Relaxed structures: Cmcm Hf3AlN(021) on Ia-3 Mg3P2(110)

6 cells of Hf3AlN(021) on 2 of Mg3P2(110), with [11-2] along [1-1-1]; the film is strained by +0.6% and −2.9% in the plane and +0.7% along its normal. The learned potential PET-MAD placed the film on the substrate, for up to three pairs of terminations. DFT then relaxed up to 6 Å on each side of the interface, with the rest of the substrate held and the rest of the film rigid, and the same atoms of each slab alone.

The interface (36 Al, 108 Hf, 120 Mg, 36 N and 80 P atoms), relaxed in r2SCAN+rVV10:
380
Lattice="10.365 0 0 3.455 19.5445 0 0 0 48" pbc="T T F"
P 4.991 0.206 6.986
P 11.901 9.979 6.986
Mg 4.308 2.537 7.126
Mg 0.942 4.81 7.138
P 5.168 7.393 7.142
Mg 11.218 12.309 7.126
Mg 7.852 14.582 7.138
P 12.078 17.165 7.142
P 1.788 2.481 7.213
P 8.698 12.253 7.213
P 8.851 4.699 7.365
Mg 7.427 6.688 7.399
Mg 2.829 7.98 7.426
P 5.396 14.472 7.365
Mg 3.972 16.46 7.399
Mg 9.739 17.752 7.426
Mg 2.648 0.105 7.719
Mg 9.717 2.337 7.672
Mg 9.558 9.878 7.719
Mg 6.262 12.109 7.672
P 1.909 6.114 9.039
P 8.819 15.886 9.039
Mg 4.548 5.986 9.141
Mg 5.895 8.783 9.106
Mg 11.458 15.758 9.141
Mg 12.805 18.555 9.106
Mg 5.914 1.007 9.174
Mg 2.459 10.779 9.174
P 5.062 3.515 9.347
P 8.44 8.296 9.271
P 11.972 13.287 9.347
P 4.985 18.069 9.271
Mg 7.559 3.778 9.407
Mg 9.767 6.092 9.446
Mg 4.104 13.55 9.407
Mg 6.312 15.864 9.446
P 8.466 1.343 9.543
Mg 2.455 3.569 9.481
P 5.011 11.115 9.543
Mg 9.365 13.341 9.481
Mg 2.421 7.316 11.224
Mg 9.528 9.653 11.169
Mg 9.332 17.088 11.224
Mg 6.073 19.426 11.169
P 5.008 7.455 11.254
P 11.918 17.227 11.254
P 5.178 0.009 11.449
Mg 9.758 2.58 11.41
P 8.645 4.902 11.446
P 12.088 9.781 11.449
Mg 6.303 12.352 11.41
P 5.189 14.675 11.446
Mg 7.49 7.204 11.497
Mg 4.035 16.976 11.497
P 1.894 2.333 11.621
P 8.804 12.105 11.621
Mg 7.739 0.096 11.709
Mg 4.51 2.474 11.654
Mg 4.284 9.868 11.709
Mg 11.42 12.246 11.654
P 8.801 8.435 13.349
P 5.346 18.208 13.349
Mg 7.515 3.682 13.41
Mg 4.51 6.284 13.412
Mg 4.06 13.454 13.41
Mg 11.42 16.056 13.412
P 8.801 1.452 13.549
Mg 9.76 5.996 13.465
P 1.891 6.338 13.549
P 5.346 11.225 13.549
Mg 6.305 15.768 13.465
P 8.801 16.111 13.549
Mg 2.4 3.871 13.633
Mg 9.31 13.643 13.633
Mg 0.966 0.983 13.688
P 5.019 3.78 13.749
Mg 11.331 8.79 13.686
Mg 7.876 10.756 13.688
P 11.929 13.552 13.749
Mg 7.876 18.562 13.686
Mg 7.876 -0.001 15.389
Mg 7.739 7.52 15.444
Mg 4.421 9.771 15.389
Mg 4.284 17.292 15.444
P 8.474 5.002 15.465
P 5.019 14.774 15.465
Mg 4.284 2.156 15.61
Mg 11.194 11.928 15.61
P 1.727 2.443 15.665
Mg 9.536 2.73 15.719
P 5.183 7.329 15.665
P 8.637 12.215 15.665
Mg 6.081 12.502 15.719
P 12.092 17.101 15.665
Mg 5.944 4.887 15.94
Mg 2.626 7.139 15.886
P 1.891 9.657 15.864
Mg 12.854 14.659 15.94
Mg 9.536 16.911 15.886
P 8.801 19.429 15.864
P 8.801 1.106 17.581
Mg 2.489 3.903 17.642
Mg 9.399 5.869 17.643
P 5.346 10.878 17.581
Mg 9.399 13.675 17.642
Mg 5.944 15.641 17.643
Mg 1.055 1.015 17.696
Mg 7.965 10.787 17.696
P 5.019 3.434 17.78
P 8.474 8.32 17.78
P 11.929 13.206 17.78
P 5.019 18.092 17.78
Mg 6.305 1.204 17.919
Mg 5.855 8.374 17.917
Mg 10.97 8.662 17.864
Mg 2.85 10.977 17.919
Mg 12.765 18.147 17.917
Mg 7.515 18.434 17.864
P 1.564 6.223 17.98
P 8.474 15.995 17.98
Mg 6.081 4.79 19.62
Mg 2.626 14.562 19.62
Mg 9.31 2.413 19.675
P 1.564 2.558 19.696
Mg 5.855 12.185 19.675
P 8.474 12.331 19.696
Mg 2.85 7.458 19.842
Mg 9.76 17.23 19.842
P 5.182 0 19.896
P 8.637 4.886 19.896
P 1.728 9.772 19.896
P 5.183 14.658 19.896
Mg 4.06 2.314 19.951
Mg 10.97 12.087 19.951
P 5.346 7.214 20.096
Mg 7.965 7.36 20.117
P 12.256 16.986 20.096
Mg 4.51 17.132 20.117
Mg 11.194 4.982 20.172
Mg 7.739 14.755 20.172
Mg 1.133 1.325 21.828
P 5.46 3.535 21.772
Mg 10.911 8.532 21.816
Mg 7.914 11.154 21.799
P 12.242 13.356 21.838
Mg 6.398 1.095 21.895
Mg 2.853 10.914 21.897
Mg 7.503 18.333 21.867
P 8.805 16.138 21.973
Mg 4.339 5.782 22.094
P 1.843 6.34 22.056
Mg 5.786 8.717 22.128
P 8.416 8.678 22.089
P 5.341 11.222 22.066
P 8.898 1.49 22.166
Mg 7.97 3.934 22.166
Mg 4.407 13.698 22.157
Mg 11.322 15.691 22.238
Mg 12.765 18.532 22.189
P 5.011 18.37 22.3
Mg 7.726 14.657 23.718
P 11.869 9.913 23.816
P 5.086 0.14 23.919
P 2.049 2.571 23.87
Mg 4.535 2.679 23.894
Mg 7.652 7.04 23.924
P 8.686 12.299 23.965
Mg 11.346 12.431 23.996
Mg 1.191 4.991 24.137
P 5.1 7.069 24.123
Mg 9.351 9.892 24.134
Mg 2.682 7.717 24.162
Mg 9.46 17.356 24.187
P 8.962 4.889 24.295
P 5.26 14.622 24.286
P 11.98 17.24 24.341
Mg 2.536 0.046 24.384
Mg 9.97 2.466 24.39
Mg 4.128 16.95 24.364
Mg 6.133 11.866 24.461
P 8.179 8.616 25.754
P 8.617 15.666 25.799
Mg 5.714 8.674 26.007
Mg 7.692 3.758 26.082
Mg 4.188 13.295 26.092
Mg 9.369 13.288 26.147
Mg 5.671 0.672 26.268
Mg 9.581 6.606 26.284
Mg 12.008 10.107 26.271
P 4.444 10.774 26.347
Mg 2.735 2.491 26.371
P 5.179 3.338 26.39
Mg 4.418 5.884 26.403
P 1.848 6.412 26.357
Mg 11.3 15.772 26.445
P 4.849 18.574 26.405
Mg 6.087 15.84 26.521
Mg 12.339 18.71 26.559
P 12.099 13.149 26.704
P 10.584 2.947 26.961
N 7.319 0.3 27.647
N 7.754 3.667 28.056
N 8.558 6.628 28.062
N 9.035 10.335 28.095
N 9.311 13.438 28.144
N 10.211 16.675 28.06
Hf 7.865 8.663 28.311
Hf 8.644 15.352 28.435
Hf 1.67 4.625 28.48
Hf 2.36 7.886 28.537
Hf 1.137 1.166 28.58
Al 5.645 10.594 28.572
Hf 2.961 11.179 28.575
Al 5.959 13.782 28.558
Hf 3.307 14.457 28.64
Hf 4.015 17.625 28.614
Al 3.9 0.761 28.745
Hf 6.517 2.123 28.67
Al 4.415 4.049 28.745
Hf 9.493 18.479 28.724
Hf 7.084 5.441 28.786
Al 5.199 7.617 28.764
Hf 8.142 11.946 28.843
Al 6.845 17.533 28.807
Hf 9.357 3.318 29.315
Hf 10.582 9.902 29.29
Hf 11.02 13.177 29.269
Hf 8.736 0.123 29.364
Hf 11.654 16.465 29.447
Hf 9.96 6.674 29.5
N 1.116 3.01 30.009
N 1.756 6.307 29.951
N 2.307 9.583 30.02
N 2.794 12.864 30.024
N 3.422 16.062 30.102
N 3.928 19.276 30.086
Hf 3.795 6 30.743
Hf 5.507 15.756 30.745
Hf 3.133 2.64 30.763
Hf 4.327 9.286 30.827
Hf 4.89 12.443 30.799
Hf 5.979 19.014 30.906
Al 7.878 1.935 31.257
Al 8.494 5.16 31.287
Al 9.09 8.51 31.256
Al 9.663 11.708 31.274
Al 10.207 14.96 31.274
Al 10.773 18.253 31.305
Hf 5.391 0.658 31.404
Hf 5.956 3.93 31.414
Hf 1.001 4.733 31.441
Hf 6.598 7.197 31.441
Hf 8.288 16.973 31.449
Hf 0.341 1.496 31.48
Hf 1.589 8.017 31.475
Hf 7.147 10.466 31.476
Hf 2.11 11.286 31.468
Hf 7.715 13.685 31.471
Hf 2.692 14.512 31.527
Hf 3.234 17.77 31.526
N 4.618 2.478 32.439
N 5.215 5.744 32.449
N 6.935 15.512 32.446
N 5.791 8.981 32.458
N 6.359 12.252 32.474
N 7.516 18.763 32.483
Hf 8.36 0.191 33.417
Hf 8.936 3.449 33.417
Hf 9.512 6.706 33.417
Hf 10.088 9.963 33.417
Hf 10.664 13.221 33.417
Hf 11.239 16.478 33.417
Hf 3.286 1.023 33.491
Hf 3.862 4.28 33.491
Hf 4.438 7.538 33.491
Hf 5.014 10.795 33.491
Hf 5.59 14.052 33.491
Hf 6.165 17.31 33.491
Al 1.357 3.018 33.683
Al 1.932 6.275 33.683
Al 2.508 9.533 33.683
Al 3.084 12.79 33.683
Al 3.66 16.048 33.683
Al 4.236 19.305 33.683
Hf 6.15 2.228 34.092
Hf 6.725 5.485 34.092
Hf 7.301 8.743 34.092
Hf 7.877 12 34.092
Hf 8.453 15.258 34.092
Hf 9.029 18.515 34.092
N 8.214 1.9 34.86
N 8.79 5.157 34.86
N 9.366 8.415 34.86
N 9.942 11.672 34.86
N 10.518 14.93 34.86
N 11.093 18.187 34.86
Hf 10.28 1.575 35.632
Hf 10.856 4.832 35.632
Hf 11.432 8.09 35.632
Hf 12.008 11.347 35.632
Hf 12.583 14.605 35.632
Hf 13.159 17.862 35.632
Al 4.707 0.786 36.037
Al 5.283 4.043 36.037
Al 5.859 7.301 36.037
Al 6.435 10.558 36.037
Al 7.011 13.816 36.037
Al 7.586 17.073 36.037
Hf 2.779 2.783 36.233
Hf 3.355 6.041 36.233
Hf 3.931 9.298 36.233
Hf 4.506 12.556 36.233
Hf 5.082 15.813 36.233
Hf 5.658 19.07 36.233
Hf 7.486 0.352 36.289
Hf 8.062 3.61 36.289
Hf 8.637 6.867 36.289
Hf 9.213 10.124 36.289
Hf 9.789 13.382 36.289
Hf 10.365 16.639 36.289
N 1.422 1.328 37.255
N 1.998 4.585 37.255
N 2.574 7.843 37.255
N 3.149 11.1 37.255
N 3.725 14.357 37.255
N 4.301 17.615 37.255
Hf 5.722 2.297 38.201
Hf 6.298 5.555 38.201
Hf 6.874 8.812 38.201
Hf 7.45 12.069 38.201
Hf 8.026 15.327 38.201
Hf 8.602 18.584 38.201
Hf 0.657 3.127 38.349
Hf 1.233 6.385 38.349
Hf 1.809 9.642 38.349
Hf 2.385 12.899 38.349
Hf 2.961 16.157 38.349
Hf 3.536 19.414 38.349
Al 8.531 1.857 38.413
Al 9.107 5.115 38.413
Al 9.683 8.372 38.413
Al 10.259 11.63 38.413
Al 10.835 14.887 38.413
Al 11.411 18.145 38.413
Hf 2.947 1.078 38.858
Hf 3.522 4.335 38.858
Hf 4.098 7.593 38.858
Hf 4.674 10.85 38.858
Hf 5.25 14.107 38.858
Hf 5.826 17.365 38.858
N 4.987 0.752 39.628
N 5.563 4.009 39.628
N 6.139 7.267 39.628
N 6.715 10.524 39.628
N 7.291 13.782 39.628
N 7.866 17.039 39.628
Hf 7.07 0.415 40.372
Hf 7.646 3.673 40.372
Hf 8.222 6.93 40.372
Hf 8.797 10.188 40.372
Hf 9.373 13.445 40.372
Hf 9.949 16.703 40.372
Hf 9.895 1.635 40.96
Al 2.119 2.878 40.962
Hf 10.471 4.892 40.96
Al 2.695 6.135 40.962
Hf 11.047 8.15 40.96
Al 3.271 9.393 40.962
Hf 11.622 11.407 40.96
Al 3.846 12.65 40.962
Hf 12.198 14.665 40.96
Al 4.422 15.908 40.962
Hf 12.774 17.922 40.96
Al 4.998 19.165 40.962
Hf 4.931 2.445 41.065
Hf 5.507 5.702 41.065
Hf 6.083 8.96 41.065
Hf 6.659 12.217 41.065
Hf 7.234 15.475 41.065
Hf 7.81 18.732 41.065

The strained slab of Cmcm Hf3AlN(021) alone (36 Al, 108 Hf and 36 N atoms), relaxed in r2SCAN+rVV10:
180
Lattice="10.365 0 0 3.455 19.5445 0 0 0 26.88" pbc="T T F"
N 7.238 0.416 6.92
N 7.814 3.674 6.92
N 8.39 6.931 6.92
N 8.966 10.189 6.92
N 9.541 13.446 6.92
N 10.118 16.704 6.92
Hf 6.522 2.225 7.484
Hf 7.097 5.483 7.485
Hf 7.674 8.74 7.484
Hf 8.249 11.998 7.485
Hf 8.825 15.255 7.484
Hf 9.401 18.512 7.484
Hf 1.179 1.401 7.622
Hf 1.755 4.658 7.622
Hf 2.331 7.915 7.622
Hf 2.906 11.172 7.622
Hf 3.482 14.43 7.622
Hf 4.058 17.687 7.622
Al 3.926 0.984 7.752
Al 4.501 4.238 7.752
Al 5.078 7.499 7.752
Al 5.653 10.753 7.752
Al 6.229 14.014 7.752
Al 6.805 17.268 7.752
Hf 8.808 0.175 8.156
Hf 9.384 3.433 8.156
Hf 9.96 6.69 8.156
Hf 10.536 9.947 8.156
Hf 11.111 13.204 8.156
Hf 11.687 16.462 8.156
N 1.114 3.093 9.011
N 1.69 6.351 9.011
N 2.266 9.608 9.012
N 2.842 12.865 9.011
N 3.417 16.123 9.011
N 3.993 19.38 9.011
Hf 3.151 2.772 9.813
Hf 3.727 6.029 9.812
Hf 4.303 9.287 9.813
Hf 4.879 12.544 9.812
Hf 5.454 15.802 9.813
Hf 6.031 19.059 9.812
Al 7.934 1.986 10.146
Al 8.51 5.243 10.146
Al 9.086 8.501 10.146
Al 9.661 11.758 10.146
Al 10.237 15.015 10.146
Al 10.813 18.273 10.146
Hf 5.411 0.726 10.366
Hf 0.37 1.552 10.444
Hf 5.987 3.983 10.366
Hf 0.946 4.809 10.444
Hf 6.563 7.24 10.366
Hf 1.521 8.066 10.444
Hf 7.138 10.498 10.366
Hf 2.097 11.324 10.444
Hf 7.714 13.755 10.366
Hf 2.673 14.581 10.444
Hf 8.29 17.013 10.366
Hf 3.249 17.839 10.444
N 4.657 2.526 11.405
N 5.233 5.783 11.405
N 5.809 9.04 11.406
N 6.384 12.298 11.405
N 6.96 15.555 11.405
N 7.536 18.813 11.405
Hf 8.361 0.242 12.359
Hf 3.287 1.073 12.433
Hf 8.937 3.499 12.359
Hf 3.863 4.331 12.433
Hf 9.513 6.757 12.359
Hf 4.439 7.588 12.433
Hf 10.088 10.014 12.359
Hf 5.015 10.845 12.433
Hf 10.664 13.271 12.359
Hf 5.59 14.103 12.433
Hf 11.24 16.529 12.359
Hf 6.166 17.36 12.433
Al 1.357 3.068 12.626
Al 1.933 6.326 12.626
Al 2.509 9.583 12.626
Al 3.085 12.841 12.626
Al 3.661 16.098 12.626
Al 4.237 19.356 12.626
Hf 6.15 2.278 13.034
Hf 6.726 5.536 13.034
Hf 7.302 8.793 13.034
Hf 7.878 12.05 13.034
Hf 8.454 15.308 13.034
Hf 9.03 18.565 13.034
N 8.215 1.95 13.803
N 8.791 5.208 13.803
N 9.367 8.465 13.803
N 9.943 11.723 13.803
N 10.518 14.98 13.803
N 11.094 18.237 13.803
Hf 10.281 1.625 14.575
Hf 10.857 4.883 14.575
Hf 11.433 8.14 14.575
Hf 12.008 11.398 14.575
Hf 12.584 14.655 14.575
Hf 13.16 17.913 14.575
Al 4.708 0.837 14.979
Al 5.284 4.094 14.979
Al 5.86 7.351 14.979
Al 6.436 10.609 14.979
Al 7.011 13.866 14.979
Al 7.587 17.124 14.979
Hf 7.486 0.403 15.231
Hf 2.78 2.834 15.175
Hf 8.062 3.66 15.231
Hf 3.356 6.091 15.175
Hf 8.638 6.918 15.231
Hf 3.932 9.349 15.175
Hf 9.214 10.175 15.231
Hf 4.507 12.606 15.175
Hf 9.79 13.432 15.231
Hf 5.083 15.863 15.175
Hf 10.366 16.69 15.231
Hf 5.659 19.121 15.175
N 1.423 1.378 16.197
N 1.998 4.636 16.197
N 2.574 7.893 16.197
N 3.15 11.15 16.197
N 3.726 14.408 16.197
N 4.302 17.665 16.197
Hf 5.723 2.348 17.143
Hf 6.299 5.605 17.143
Hf 6.875 8.862 17.143
Hf 7.451 12.12 17.143
Hf 8.026 15.377 17.143
Hf 8.602 18.635 17.143
Hf 0.658 3.178 17.291
Hf 1.234 6.435 17.291
Hf 1.81 9.693 17.291
Hf 2.386 12.95 17.291
Hf 2.961 16.207 17.291
Hf 3.537 19.465 17.291
Al 8.532 1.908 17.356
Al 9.108 5.165 17.356
Al 9.684 8.423 17.356
Al 10.26 11.68 17.356
Al 10.836 14.938 17.356
Al 11.412 18.195 17.356
Hf 2.947 1.128 17.8
Hf 3.523 4.386 17.8
Hf 4.099 7.643 17.8
Hf 4.675 10.9 17.8
Hf 5.251 14.158 17.8
Hf 5.827 17.415 17.8
N 4.988 0.802 18.571
N 5.564 4.06 18.571
N 6.14 7.317 18.571
N 6.716 10.575 18.571
N 7.291 13.832 18.571
N 7.867 17.089 18.571
Hf 7.071 0.466 19.314
Hf 7.647 3.723 19.314
Hf 8.222 6.981 19.314
Hf 8.798 10.238 19.314
Hf 9.374 13.496 19.314
Hf 9.95 16.753 19.314
Hf 9.896 1.685 19.902
Al 2.12 2.928 19.904
Hf 10.472 4.943 19.902
Al 2.696 6.186 19.904
Hf 11.047 8.2 19.902
Al 3.271 9.443 19.904
Hf 11.623 11.458 19.902
Al 3.847 12.7 19.904
Hf 12.199 14.715 19.902
Al 4.423 15.958 19.904
Hf 12.775 17.973 19.902
Al 4.999 19.215 19.904
Hf 4.932 2.496 20.007
Hf 5.508 5.753 20.007
Hf 6.083 9.01 20.007
Hf 6.659 12.268 20.007
Hf 7.235 15.525 20.007
Hf 7.811 18.783 20.007
